Relaxed point defects in La3SbO3 (C2/m)

Each is one defect in a periodic cell, named by the atoms that it adds and removes. Nearby atoms may have rearranged, and its site needn't be the most stable one. Unless it was free, the lattice is the bulk crystal's, which may come from another functional.

One interstitial Sb atom (La30O30Sb11, charge -3), loosely relaxed in r2SCAN:
71
Lattice="-5.9263 0 10.8684 -6.9465 10.3068 0.0073 -6.9465 -10.3068 0.0073" pbc="T T T"
O -11.843 -1.998 0.122
O -4.86 -0.034 0.126
O -11.462 1.974 0.142
O -4.95 4.111 0.12
O -4.448 -3.929 0.24
La -9.316 -2.085 1.102
La -2.401 0.022 1.101
La -9.33 2.042 1.098
La -9.289 6.207 1.067
La -9.51 -6.199 1.311
O -7.256 -2.11 2.219
La -13.022 -1.978 2.228
La -6.076 -0.038 2.239
O -14.22 0.101 2.199
O -7.256 2.028 2.243
La -6.15 4.123 2.219
La -5.992 -4.156 2.331
La -13.024 2.202 2.264
O -7.227 6.236 2.257
O -7.557 -6.256 2.812
Sb -10.536 -0.011 3.446
Sb -10.615 -4.05 3.459
Sb -3.568 -2.027 3.466
Sb -3.681 1.995 3.474
Sb -10.504 4.128 3.469
O -6.821 4.126 4.432
O -13.706 -2.006 4.451
O -6.771 -0.033 4.455
O -13.647 2.015 4.533
O -6.718 -4.065 4.553
La -14.856 0.033 4.848
La -7.939 2.04 4.822
La -7.928 6.225 4.783
La -7.922 -2.065 4.861
La -7.945 -6.182 4.968
La -11.871 -6.183 5.912
La -11.897 -2.065 6.022
La -4.961 0.034 6.034
La -11.882 2.041 6.056
La -11.89 6.225 6.099
O -13.098 -4.066 6.328
O -6.174 2.015 6.347
O -6.111 -2.006 6.429
O -13.046 -0.033 6.426
O -12.997 4.127 6.45
Sb -9.202 -4.046 7.421
Sb -16.249 -2.033 7.414
Sb -9.279 -0.006 7.432
Sb -16.135 1.993 7.405
Sb -9.314 4.122 7.41
O -12.262 -6.257 8.066
La -13.822 -4.16 8.55
La -6.799 -1.98 8.649
La -13.741 -0.041 8.641
O -12.561 2.026 8.636
La -6.79 2.201 8.619
O -12.592 6.235 8.625
O -12.562 -2.113 8.664
O -5.599 0.099 8.682
La -13.668 4.122 8.662
La -10.306 -6.2 9.566
La -10.5 -2.084 9.779
La -17.416 0.023 9.777
La -10.487 2.045 9.783
La -10.53 6.208 9.814
O -15.371 -3.935 10.646
O -8.353 1.972 10.736
O -7.976 -2.001 10.757
O -14.957 -0.038 10.753
O -14.868 4.107 10.761
Sb -12.87 -5.94 10.874

One interstitial Sb atom (La30O30Sb11, charge -4, atomic moments summing to 0.4 μB), loosely relaxed in r2SCAN:
71
Lattice="-5.9263 0 10.8684 -6.9465 10.3068 0.0073 -6.9465 -10.3068 0.0073" pbc="T T T"
O -11.795 -2.024 0.138
O -4.879 -0.037 0.113
O -11.389 2.026 0.131
O -4.963 4.131 0.109
O -4.452 -3.975 0.187
La -9.332 -2.078 1.098
La -2.315 0.046 1.067
La -9.308 2.043 1.093
La -9.297 6.217 1.082
La -9.523 -6.176 1.293
O -7.257 -2.119 2.213
La -13.038 -1.95 2.233
La -6.041 -0.042 2.24
O -7.222 2.033 2.243
La -6.133 4.14 2.222
La -6.019 -4.201 2.308
La -13.039 2.162 2.265
O -7.228 6.255 2.258
O -14.321 0.078 2.467
O -7.531 -6.228 2.82
Sb -3.567 -2.046 3.449
Sb -10.627 -4.019 3.473
Sb -10.551 0.001 3.451
Sb -3.688 1.995 3.471
Sb -10.509 4.115 3.462
O -6.78 -0.033 4.447
O -6.822 4.138 4.428
O -6.716 -4.071 4.533
O -13.702 -2.031 4.469
O -13.645 2.034 4.555
La -7.914 -2.071 4.846
La -14.872 0.029 4.847
La -7.93 2.044 4.816
La -7.93 6.226 4.797
La -7.951 -6.186 4.966
La -11.867 -6.184 5.912
La -11.902 -2.07 6.034
La -4.944 0.03 6.034
La -11.887 2.046 6.065
La -11.888 6.225 6.085
O -13.1 -4.069 6.346
O -6.172 2.035 6.326
O -6.115 -2.03 6.411
O -13.035 -0.032 6.433
O -12.997 4.138 6.453
Sb -9.196 -4.023 7.413
Sb -16.253 -2.048 7.433
Sb -9.267 0.001 7.43
Sb -16.133 2.001 7.407
Sb -9.311 4.113 7.42
O -12.287 -6.228 8.058
O -5.496 0.078 8.414
La -13.798 -4.203 8.572
La -6.78 -1.95 8.648
La -13.777 -0.045 8.641
O -12.594 2.03 8.635
La -6.777 2.161 8.618
O -12.59 6.253 8.622
O -12.559 -2.121 8.669
La -13.681 4.138 8.659
La -10.296 -6.178 9.587
La -10.485 -2.073 9.784
La -17.501 0.047 9.811
La -10.51 2.045 9.788
La -10.521 6.219 9.799
O -15.364 -3.977 10.691
O -8.019 -2.026 10.744
O -8.427 2.027 10.748
O -14.938 -0.042 10.769
O -14.859 4.128 10.769
Sb -12.867 -6.05 10.874

One interstitial La atom (La31O30Sb10, charge +3), loosely relaxed in r2SCAN:
71
Lattice="-5.9263 0 10.8684 -6.9465 10.3068 0.0073 -6.9465 -10.3068 0.0073" pbc="T T T"
O -11.69 -2.063 0.148
O -4.781 -0.027 0.126
O -11.699 2.099 0.092
O -4.88 -4.093 0.202
O -4.815 4.071 0.158
La -9.335 6.166 1.004
La -2.371 -0.015 1.073
La -9.338 2.002 1.137
La -9.288 -2.053 1.155
La -9.63 -6.392 1.395
O -7.259 -6.15 1.994
O -7.19 -2.136 2.218
La -12.991 -2.036 2.218
O -14.184 0.037 2.175
O -7.286 2.008 2.22
La -6.198 4.095 2.194
O -7.316 6.203 2.151
La -6.05 -0.013 2.256
La -12.957 2.07 2.253
La -5.672 -3.916 2.671
Sb -10.579 -4.116 3.458
Sb -3.437 -1.95 3.514
Sb -10.538 -0.009 3.455
Sb -3.669 1.969 3.545
Sb -10.462 4.101 3.472
O -13.689 -2.048 4.425
O -6.767 4.115 4.415
O -6.767 -0.013 4.486
O -13.68 2.121 4.45
O -6.739 -4.122 4.605
La -7.956 6.199 4.655
La -14.824 0.025 4.807
La -7.942 2.05 4.846
La -7.948 -2.045 4.915
La -7.907 -6.165 4.958
La -11.911 -6.164 5.924
La -11.87 -2.047 5.964
La -11.876 2.046 6.035
La -4.994 0.023 6.074
La -11.863 6.198 6.224
O -13.08 -4.122 6.276
O -13.05 -0.016 6.396
O -6.137 2.121 6.43
O -6.13 -2.049 6.456
O -13.05 4.112 6.466
Sb -16.147 1.97 7.334
Sb -9.236 -4.117 7.422
Sb -16.381 -1.95 7.369
Sb -9.28 -0.009 7.424
Sb -9.354 4.102 7.408
La -14.149 -3.913 8.208
La -13.766 -0.016 8.626
La -6.86 2.067 8.627
O -12.626 -2.139 8.661
La -6.829 -2.039 8.663
O -5.634 0.033 8.706
O -12.531 2.005 8.661
La -13.619 4.093 8.687
O -12.502 6.201 8.729
O -12.557 -6.153 8.882
La -10.186 -6.392 9.484
La -10.53 -2.054 9.727
La -10.476 2.002 9.743
La -17.447 -0.014 9.809
La -10.484 6.167 9.876
O -14.938 -4.093 10.68
O -8.13 -2.065 10.733
O -15.001 4.07 10.723
O -15.036 -0.028 10.755
O -8.12 2.097 10.788
La -12.871 -5.092 10.872

One interstitial La atom (La31O30Sb10, charge +2, atomic moments summing to 0.7 μB), loosely relaxed in r2SCAN:
71
Lattice="-5.9263 0 10.8684 -6.9465 10.3068 0.0073 -6.9465 -10.3068 0.0073" pbc="T T T"
O -11.771 -2.04 0.134
O -4.745 -0.038 0.129
O -11.684 2.066 0.138
O -4.825 4.068 0.124
O -4.587 -4.134 0.183
La -9.268 6.168 1.023
La -2.367 0.02 1.104
La -9.313 2.001 1.119
La -9.444 -6.265 1.184
La -9.431 -2.015 1.184
O -7.133 -5.964 1.784
O -7.127 -2.306 1.794
La -13.047 -2.008 2.198
La -6.056 -0.132 2.204
O -14.182 0.085 2.182
O -7.236 1.949 2.177
La -13.011 2.172 2.203
La -6.108 4.042 2.188
O -7.241 6.171 2.197
La -5.608 -4.133 2.714
Sb -10.545 -4.137 3.44
Sb -3.436 -1.982 3.508
Sb -10.558 0.004 3.465
Sb -3.609 2.026 3.453
Sb -10.383 4.007 3.513
O -13.689 -2.044 4.415
O -6.757 -0.089 4.446
O -13.7 2.124 4.449
O -6.751 4.076 4.404
O -6.775 -4.138 4.642
La -7.936 6.173 4.639
La -14.844 0.026 4.825
La -7.906 2.007 4.822
La -7.958 -6.183 5.014
La -7.963 -2.091 5.003
La -11.861 -6.183 5.864
La -11.856 -2.093 5.877
La -4.974 0.027 6.056
La -11.917 2.006 6.058
O -13.045 -4.139 6.238
La -11.883 6.174 6.24
O -13.062 -0.09 6.436
O -6.121 2.124 6.432
O -6.131 -2.043 6.467
O -13.07 4.076 6.478
Sb -9.26 -4.139 7.432
Sb -16.377 -1.987 7.37
Sb -9.256 0.01 7.41
Sb -16.2 2.029 7.421
Sb -9.433 4.006 7.367
La -14.208 -4.132 8.168
La -6.772 -2.009 8.684
La -13.764 -0.129 8.677
O -5.635 0.082 8.7
O -12.581 1.949 8.704
La -6.806 2.168 8.679
La -13.711 4.041 8.695
O -12.578 6.17 8.683
O -12.687 -5.966 9.1
O -12.691 -2.303 9.086
La -10.373 -6.266 9.696
La -10.386 -2.016 9.697
La -17.45 0.021 9.776
La -10.504 2.002 9.763
La -10.552 6.169 9.858
O -15.232 -4.134 10.698
O -8.047 -2.043 10.749
O -8.132 2.066 10.744
O -15.074 -0.039 10.753
O -14.994 4.065 10.758
La -12.872 -4.149 10.873

O in place of one Sb atom (La30O31Sb9, charge +1), relaxed in r2SCAN:
70
Lattice="-5.9263 0 10.8684 -6.9465 10.3068 0.0073 -6.9465 -10.3068 0.0073" pbc="T T T"
O -11.835 -2.229 0.045
O -11.897 2.232 0.017
O -4.765 0 0.148
O -4.769 -4.083 0.183
O -4.775 4.084 0.181
La -9.314 -6.194 1.148
La -9.38 -2.045 1.08
La -9.383 2.035 1.091
La -9.314 6.19 1.147
La -2.415 -0.002 1.167
O -11.385 0.02 1.691
O -7.266 -6.212 2.245
La -6.094 -4.139 2.233
La -12.891 -1.914 2.208
La -6.075 -0.001 2.248
La -12.895 1.913 2.204
La -6.094 4.138 2.234
O -7.258 6.219 2.236
O -7.342 -2.031 2.264
O -14.314 -0.003 2.349
O -7.348 2.032 2.263
Sb -10.508 -3.938 3.514
Sb -3.624 -2.112 3.487
Sb -3.626 2.111 3.488
Sb -10.506 3.94 3.511
O -6.685 -4.161 4.485
O -13.595 -2.003 4.479
O -6.777 0.001 4.481
O -13.597 2 4.481
O -6.686 4.16 4.486
La -7.844 -6.241 4.806
La -7.846 6.241 4.807
La -7.814 -2.126 4.892
La -14.851 0 4.879
La -7.814 2.126 4.898
La -11.842 -6.153 6.087
La -4.914 -0.002 6.09
La -11.841 6.154 6.085
La -11.904 -2.101 6.165
La -11.904 2.099 6.164
O -13.06 -4.112 6.438
O -6.069 -2.075 6.449
O -13.001 -0.001 6.419
O -13.059 4.111 6.442
O -6.068 2.071 6.453
Sb -9.302 0.001 7.286
Sb -9.23 -4.104 7.437
Sb -9.227 4.101 7.441
Sb -16.213 -2.035 7.493
Sb -16.216 2.034 7.497
O -12.55 -6.142 8.646
La -13.814 -4.114 8.654
O -12.533 -2.074 8.665
La -6.772 -2.085 8.685
La -13.78 -0.002 8.654
O -12.532 2.071 8.665
La -6.756 2.082 8.694
La -13.814 4.11 8.658
O -12.554 6.143 8.659
O -5.606 -0.007 8.766
La -10.494 -6.125 9.751
La -10.469 -2.06 9.781
La -10.465 2.059 9.78
La -10.496 6.124 9.753
La -17.488 0.006 9.988
O -14.99 -4.095 10.826
O -8.101 -2.046 10.763
O -14.828 -0.001 10.832
O -8.099 2.04 10.764
O -15.001 4.083 10.825

O in place of one La atom (La29O31Sb10, charge -3), loosely relaxed in r2SCAN:
70
Lattice="-5.9263 0 10.8684 -6.9465 10.3068 0.0073 -6.9465 -10.3068 0.0073" pbc="T T T"
O -4.808 -4.075 0.083
O -4.746 -0.011 0.065
O -4.802 4.051 0.084
O -8.289 -0.005 0.235
O -11.731 -2.559 0.329
O -11.697 2.493 0.35
La -9.494 -1.949 1.02
La -9.468 1.94 1.023
La -9.327 -6.209 1.056
La -2.453 -0.009 1.142
La -9.322 6.184 1.061
O -11.08 -0.122 1.833
La -6.303 -0.01 2.033
O -7.28 -6.269 2.16
La -6.109 -4.164 2.157
O -7.352 -2.144 2.238
La -12.885 -1.959 2.219
La -12.912 1.971 2.23
O -7.357 2.134 2.242
La -6.104 4.162 2.157
O -7.299 6.233 2.175
O -14.282 0 2.275
Sb -10.517 -4.139 3.436
Sb -3.655 -2.08 3.388
Sb -3.655 2.074 3.39
Sb -10.53 4.125 3.433
Sb -10.381 -0.01 3.912
O -6.727 -4.199 4.393
O -6.716 -0.01 4.366
O -6.72 4.177 4.396
O -13.703 -2.046 4.463
O -13.7 2.035 4.466
La -7.858 -2.113 4.734
La -7.851 2.097 4.734
La -7.923 -6.223 4.786
La -14.905 -0.009 4.837
La -7.916 6.207 4.777
La -11.873 -6.168 5.987
La -11.881 6.149 5.989
La -11.957 -2.075 6.077
La -4.957 -0.011 6.063
La -11.957 2.06 6.079
O -6.107 -2.128 6.333
O -6.103 2.11 6.331
O -13.077 -4.149 6.383
O -13.127 -0.008 6.441
O -13.081 4.126 6.383
Sb -9.372 -0.015 7.185
Sb -9.248 -4.086 7.41
Sb -16.218 -2.096 7.393
Sb -16.218 2.087 7.385
Sb -9.24 4.057 7.381
O -5.862 -0.012 8.314
O -12.559 -6.183 8.633
La -13.802 -4.135 8.612
O -12.562 -2.071 8.624
La -6.783 -2.058 8.572
La -13.881 -0.008 8.649
La -6.79 2.032 8.566
O -12.559 2.052 8.614
La -13.806 4.112 8.609
O -12.565 6.153 8.61
La -10.497 -6.17 9.713
La -10.478 -2.061 9.703
La -10.48 2.038 9.706
La -10.491 6.137 9.69
O -14.978 -4.14 10.732
O -8.122 -2.019 10.678
O -8.123 1.996 10.674
O -14.952 4.084 10.759

O in place of one La atom (La29O31Sb10, charge -5), loosely relaxed in r2SCAN:
70
Lattice="-5.9263 0 10.8684 -6.9465 10.3068 0.0073 -6.9465 -10.3068 0.0073" pbc="T T T"
O -4.795 -4.057 0.092
O -4.778 0.102 0.128
O -8.216 0.077 0.209
O -4.781 4.154 0.177
O -11.613 2.456 0.362
O -11.38 -2.223 0.455
La -9.035 6.312 0.944
La -9.241 -1.971 1.03
La -9.329 2.075 1.009
La -9.307 -6.106 1.079
La -2.448 0.076 1.135
La -13.004 -2.113 2.078
La -6.233 0.057 2.113
O -7.243 -6.168 2.208
La -5.945 -4.116 2.229
O -14.228 0.006 2.179
La -12.951 2.055 2.195
O -7.198 -2.1 2.318
O -7.296 2.183 2.293
La -6.037 4.167 2.297
O -7.323 6.131 2.559
Sb -3.555 -2.024 3.394
Sb -10.494 0.034 3.418
Sb -3.605 2.101 3.439
Sb -10.476 -4.115 3.494
Sb -10.461 4.159 3.461
O -6.706 -4.127 4.446
O -6.726 0.039 4.435
O -13.664 2.05 4.432
O -13.654 -2.01 4.451
O -6.699 4.119 4.526
La -7.875 -6.183 4.787
La -7.845 -2.047 4.815
La -14.834 -0.007 4.801
La -7.892 2.082 4.83
La -7.913 6.21 4.838
La -11.896 -2.031 6.018
La -11.864 2.065 6.011
La -11.821 6.207 6.022
La -11.859 -6.167 6.079
La -4.941 0.004 6.165
O -13.027 4.096 6.333
O -13.015 -4.095 6.41
O -6.1 -2.049 6.383
O -13.049 0.03 6.407
O -6.095 2.099 6.416
Sb -9.219 -4.048 7.444
Sb -9.326 0.054 7.387
Sb -16.172 2.125 7.404
Sb -16.203 -2.03 7.475
Sb -9.243 4.138 7.49
O -12.437 6.134 8.283
O -5.807 -0.003 8.44
La -13.809 -4.089 8.623
O -12.588 -2.018 8.621
La -13.84 0.041 8.632
La -6.773 2.033 8.64
O -12.527 2.107 8.625
La -13.738 4.164 8.552
O -12.514 -6.154 8.654
La -6.724 -2.075 8.733
La -10.487 2.131 9.745
La -10.445 -6.112 9.762
La -10.504 -1.986 9.755
La -10.734 6.336 9.892
O -8.316 -1.851 10.659
O -14.924 4.158 10.696
O -14.812 -4.105 10.807
O -8.064 2.113 10.75
O -12.883 6.978 10.851

Sb in place of one O atom (La30O29Sb11, charge -1), loosely relaxed in r2SCAN:
70
Lattice="-5.9263 0 10.8684 -6.9465 10.3068 0.0073 -6.9465 -10.3068 0.0073" pbc="T T T"
O -4.855 -4.168 0.144
O -5.103 0 0.055
O -4.856 4.167 0.144
O -11.405 -2.198 0.179
O -11.405 2.197 0.181
Sb -13.939 0 0.808
La -9.288 -6.261 1.112
La -9.218 -2.113 1.06
La -2.936 -0.001 1.071
La -9.218 2.108 1.061
La -9.287 6.258 1.111
O -7.21 -6.171 2.24
O -7.21 6.169 2.24
La -6.005 -4.107 2.295
La -12.664 -2.29 2.341
O -7.231 -2.098 2.288
La -6.192 0 2.332
O -7.232 2.097 2.289
La -12.666 2.287 2.34
La -6.005 4.105 2.295
Sb -10.401 -4.221 3.506
Sb -3.615 -2.065 3.495
Sb -10.433 0 3.461
Sb -3.614 2.064 3.498
Sb -10.405 4.214 3.505
O -6.74 -4.123 4.513
O -13.661 -2.039 4.451
O -6.776 -0.001 4.545
O -13.661 2.033 4.451
O -6.739 4.118 4.513
La -7.916 -6.192 4.836
La -7.916 6.186 4.835
La -7.94 -2.077 4.918
La -14.866 -0.004 4.877
La -7.943 2.074 4.92
La -11.917 -6.238 6.102
La -11.919 -2.075 6.09
La -4.952 0 6.109
La -11.92 2.07 6.089
La -11.916 6.234 6.101
O -13.068 -4.15 6.408
O -13.072 -0.003 6.401
O -13.068 4.145 6.408
O -6.169 -2.076 6.49
O -6.171 2.073 6.491
Sb -9.312 -4.128 7.405
Sb -16.2 -2.072 7.422
Sb -16.199 2.066 7.42
Sb -9.313 4.12 7.407
Sb -9.328 -0.001 7.483
O -5.459 -0.002 8.426
La -13.809 -4.205 8.619
O -12.655 -2.113 8.576
La -13.783 -0.005 8.634
O -12.655 2.105 8.575
La -13.809 4.196 8.618
O -12.581 -6.259 8.744
O -12.583 6.252 8.742
La -6.842 -1.961 8.765
La -6.842 1.956 8.766
La -10.616 -2.139 9.73
La -10.616 2.138 9.729
La -10.459 -6.168 9.761
La -17.386 -0.001 9.832
La -10.462 6.166 9.76
O -8.477 -2.151 10.64
O -8.479 2.148 10.642
O -14.965 -4.214 10.754
O -14.927 -0.003 10.767
O -14.964 4.208 10.755

Sb in place of one O atom (La30O29Sb11, charge -2, atomic moments summing to 0.4 μB), loosely relaxed in r2SCAN:
70
Lattice="-5.9263 0 10.8684 -6.9465 10.3068 0.0073 -6.9465 -10.3068 0.0073" pbc="T T T"
O -5.129 -0.004 0.053
O -4.884 4.169 0.129
O -4.86 -4.157 0.161
O -11.391 -2.207 0.187
O -11.344 2.13 0.184
Sb -13.945 -0.041 0.789
La -9.208 -2.122 1.046
La -9.181 -6.286 1.074
La -2.936 -0.001 1.05
La -9.203 2.104 1.061
La -9.282 6.246 1.114
La -6.01 -4.113 2.323
La -12.649 -2.282 2.344
O -7.233 -2.101 2.306
La -6.182 -0.005 2.34
O -7.204 2.097 2.301
La -12.737 2.311 2.271
La -5.96 4.097 2.306
O -7.202 6.161 2.253
O -7.28 -6.132 2.483
Sb -10.439 0.014 3.443
Sb -10.386 -4.224 3.502
Sb -3.615 -2.07 3.499
Sb -3.598 2.052 3.492
Sb -10.43 4.19 3.493
O -13.656 -2.027 4.439
O -13.656 2.019 4.442
O -6.733 -4.089 4.55
O -6.781 -0.002 4.55
O -6.743 4.118 4.508
La -7.924 -6.182 4.845
La -7.908 6.188 4.811
La -7.951 -2.068 4.924
La -14.862 0.005 4.862
La -7.934 2.077 4.922
La -11.9 -6.23 6.097
La -11.915 -2.07 6.089
La -4.955 0.013 6.123
La -11.928 2.074 6.072
La -11.925 6.244 6.132
O -13.073 -4.121 6.38
O -13.067 0 6.397
O -13.06 4.145 6.416
O -6.178 -2.06 6.506
O -6.174 2.063 6.478
Sb -9.314 -4.121 7.421
Sb -16.199 -2.067 7.419
Sb -16.204 2.052 7.43
Sb -9.312 4.115 7.421
Sb -9.329 0.012 7.491
O -5.454 0.013 8.433
O -12.495 -6.216 8.474
La -13.796 -4.217 8.602
O -12.658 -2.115 8.569
La -13.783 -0.001 8.629
O -12.681 2.11 8.572
La -13.852 4.195 8.616
O -12.584 6.252 8.735
La -6.854 -1.947 8.762
La -6.811 2.004 8.795
La -10.622 -2.149 9.742
La -10.633 2.139 9.726
La -10.557 -6.192 9.809
La -10.457 6.153 9.772
La -17.376 -0.009 9.85
O -8.486 -2.156 10.644
O -14.97 -4.205 10.736
O -8.53 2.087 10.653
O -14.913 -0.016 10.76
O -14.968 4.214 10.761

Sb in place of one La atom (La29O30Sb11, charge -2), relaxed in r2SCAN:
70
Lattice="-5.9263 0 10.8684 -6.9465 10.3068 0.0073 -6.9465 -10.3068 0.0073" pbc="T T T"
O -4.795 -4.052 0.179
O -4.688 0.001 0.184
O -4.793 4.054 0.18
O -11.65 -2.151 0.273
O -11.651 2.152 0.273
La -2.199 -0.002 0.944
La -9.287 -6.181 1.023
O -13.698 0 0.973
La -9.287 6.179 1.021
La -9.309 -2.051 1.112
La -9.309 2.05 1.113
O -7.172 -6.2 1.968
O -7.17 6.199 1.957
La -6.064 -4.166 2.247
O -7.201 -2.036 2.238
O -7.201 2.037 2.236
La -6.066 4.167 2.246
La -13.037 -1.988 2.278
La -5.959 0 2.271
La -13.036 1.987 2.279
Sb -10.478 -4.202 3.426
Sb -3.521 -2.156 3.447
Sb -3.529 2.161 3.449
Sb -10.479 4.202 3.426
Sb -10.511 0 3.476
Sb -15.755 0.002 4.314
O -13.56 -2.344 4.438
O -13.561 2.338 4.44
O -6.722 -4.143 4.481
O -6.651 -0.001 4.482
O -6.722 4.142 4.482
La -7.857 -2.048 4.843
La -7.855 2.047 4.843
La -7.929 -6.196 4.926
La -7.931 6.194 4.929
La -11.949 -2.017 6.04
La -11.947 2.017 6.041
La -11.886 -6.146 6.117
La -4.785 -0.003 6.117
La -11.885 6.144 6.116
O -6.081 -2.086 6.405
O -6.08 2.084 6.405
O -13.081 -4.145 6.496
O -13.08 4.144 6.495
O -12.854 0 6.571
Sb -9.231 0 7.426
Sb -9.305 -4.107 7.484
Sb -9.306 4.106 7.486
Sb -16.369 -2.163 7.595
Sb -16.369 2.158 7.597
La -14.006 -0.001 8.511
La -6.83 -2.057 8.603
O -5.606 -0.002 8.576
La -6.831 2.053 8.603
La -13.828 -4.084 8.683
La -13.829 4.081 8.681
O -12.61 -6.172 8.769
O -12.652 -2.033 8.792
O -12.65 2.03 8.792
O -12.608 6.168 8.765
La -10.536 -2.027 9.767
La -10.535 2.028 9.768
La -10.573 -6.164 9.879
La -10.572 6.164 9.88
La -17.694 -0.001 10.088
O -8.127 -2.071 10.68
O -8.125 2.068 10.683
O -15.015 -4.116 10.789
O -15.099 0 10.794
O -15.015 4.113 10.787

Sb in place of one La atom (La29O30Sb11, charge -4), relaxed in r2SCAN:
70
Lattice="-5.9263 0 10.8684 -6.9465 10.3068 0.0073 -6.9465 -10.3068 0.0073" pbc="T T T"
O -4.81 -4.109 0.127
O -4.731 0.03 0.128
O -4.809 4.178 0.104
O -8.172 0.018 0.253
O -11.626 2.613 0.456
O -11.493 -2.503 0.634
La -9.388 2.022 0.992
La -9.345 -6.144 1.079
La -9.283 -1.994 1.059
La -2.345 -0.019 1.097
La -9.348 6.184 1.099
La -6.255 0.029 2.068
O -7.305 -6.216 2.222
La -6.052 -4.172 2.234
La -13.008 2.001 2.203
La -6.071 4.168 2.21
O -7.301 6.219 2.226
O -7.277 -2.142 2.297
La -13.008 -2.004 2.313
O -7.337 2.165 2.254
O -14.377 0.017 2.503
Sb -3.636 -2.059 3.397
Sb -3.645 2.071 3.378
Sb -10.487 -4.161 3.528
Sb -10.521 0.015 3.467
Sb -10.504 4.146 3.511
O -6.768 0.015 4.4
O -6.73 4.147 4.436
O -6.739 -4.16 4.45
O -13.685 -2.058 4.531
O -13.677 2.073 4.481
La -7.922 -6.207 4.819
La -7.894 -2.07 4.782
La -7.91 2.084 4.768
La -7.912 6.191 4.824
La -14.9 0.014 4.873
La -11.868 -6.186 6.011
La -11.88 6.181 6.023
La -11.915 -2.049 6.089
La -4.961 0.012 6.053
La -11.903 2.051 6.056
O -6.118 -2.085 6.348
O -6.135 2.105 6.348
O -13.025 -4.15 6.393
O -13.053 4.118 6.393
O -13.07 0.019 6.457
Sb -16.152 -2.167 7.301
Sb -9.27 -4.088 7.416
Sb -9.319 0.012 7.422
Sb -16.219 2.074 7.443
Sb -9.275 4.11 7.474
O -5.756 0.056 8.31
O -12.557 -6.185 8.641
La -13.797 -4.122 8.6
O -12.589 -2.05 8.638
La -6.847 -2.037 8.597
La -6.806 2.04 8.606
La -13.785 4.118 8.605
O -12.562 6.152 8.57
La -13.904 -0.004 8.658
O -12.569 2.05 8.661
La -10.493 -6.155 9.71
La -10.538 6.303 9.695
La -10.518 -2.035 9.781
La -10.503 2.079 9.777
Sb -18.262 -0.794 10.186
O -8.254 -2.097 10.698
O -8.091 2.077 10.745
O -14.9 -4.11 10.762
O -14.917 4.146 10.758

Sb in place of one La atom (La29O30Sb11, charge -6), relaxed in r2SCAN:
70
Lattice="-5.9263 0 10.8684 -6.9465 10.3068 0.0073 -6.9465 -10.3068 0.0073" pbc="T T T"
O -4.789 -4.15 0.105
O -4.77 -0.001 0.107
O -4.791 4.148 0.105
O -8.2 -0.002 0.233
O -11.434 -2.877 0.655
O -11.437 2.872 0.658
La -9.32 -2.048 1.02
La -2.216 -0.003 1.04
La -9.324 2.043 1.022
La -9.341 -6.173 1.073
La -9.341 6.17 1.074
La -6.245 0 2.04
O -7.308 -6.271 2.233
La -6.111 -4.211 2.151
La -12.929 -1.982 2.24
La -12.931 1.979 2.241
La -6.107 4.208 2.154
O -7.307 6.266 2.231
O -7.291 -2.157 2.272
O -7.291 2.156 2.27
O -14.437 -0.003 2.64
Sb -3.657 -2.076 3.351
Sb -3.658 2.071 3.354
Sb -10.463 -0.002 3.497
Sb -10.445 -4.181 3.578
Sb -10.444 4.176 3.578
O -6.734 -4.21 4.385
O -6.781 -0.002 4.359
O -6.734 4.206 4.388
O -13.661 -2.067 4.519
O -13.661 2.062 4.52
La -7.885 -2.111 4.749
La -7.904 -6.231 4.814
La -7.884 2.107 4.751
La -7.904 6.227 4.815
La -14.888 -0.003 4.887
La -4.936 -0.003 5.904
La -11.861 -6.171 5.973
La -11.863 6.167 5.97
La -11.889 -2.053 6.077
La -11.89 2.049 6.077
O -6.111 -2.197 6.252
O -6.11 2.192 6.253
O -13.025 -4.134 6.395
O -13.027 4.13 6.395
O -13.052 -0.002 6.457
Sb -16.18 -2.095 7.44
Sb -9.408 0 7.399
Sb -16.179 2.088 7.441
Sb -9.248 -4.114 7.463
Sb -9.246 4.11 7.468
O -6.085 -0.003 7.766
O -12.554 -6.206 8.611
La -13.764 -4.144 8.613
O -12.572 -2.075 8.638
La -6.793 -1.968 8.561
La -6.792 1.963 8.562
O -12.574 2.07 8.638
La -13.768 4.137 8.611
O -12.558 6.199 8.611
La -13.827 -0.003 8.672
La -10.539 -6.233 9.679
La -10.543 6.23 9.677
La -10.479 -2.053 9.776
La -10.481 2.05 9.777
Sb -18.832 -0.002 10.556
O -8.247 -2.123 10.682
O -8.248 2.118 10.682
O -14.624 -4.147 10.86
O -14.643 4.141 10.852
